Relaxed surfaces of SbB3N3 (P3)

Miller indices refer to the conventional cell with roughly a = 4.3 Å, c = 12.1 Å. A slab's termination, or an adsorbate's site, needn't be the most stable one. Unless it was free, the lattice is the bulk crystal's, which may come from another functional.

A (0001) slab (6 B, 6 N and 2 Sb atoms), relaxed in r2SCAN+rVV10 with the first 6 atoms held:
14
Lattice="4.3175 0 0 -2.1587 3.739 0 0 0 22.7053" pbc="T T F"
B 0 0 12.271
N 2.879 0 12.27
N 0.719 1.246 12.27
B 2.159 1.246 12.266
N -1.439 2.493 12.27
B 0 2.493 12.271
Sb 0 2.493 7.122
Sb 2.159 1.246 8.656
N 0 0 15.558
B 2.878 0 15.556
B 0.72 1.246 15.556
N 2.159 1.246 15.559
B -1.439 2.493 15.556
N 0 2.493 15.557

A (0001) slab (6 B, 6 N and 2 Sb atoms), relaxed in r2SCAN+rVV10 with the first 6 atoms held:
14
Lattice="4.3175 0 0 -2.1587 3.739 0 0 0 22.7698" pbc="T T F"
N 0 0 10.439
B 0.719 1.247 10.426
N 2.159 1.246 10.439
B -1.439 2.493 10.426
N 0 2.493 10.4
B 0.719 3.739 10.426
B 0 0 7.139
N 2.878 0 7.137
N 0.72 1.246 7.137
B 2.159 1.246 7.139
N -1.439 2.493 7.137
B 0 2.493 7.14
Sb 0 2.493 14.105
Sb 2.159 1.246 15.639
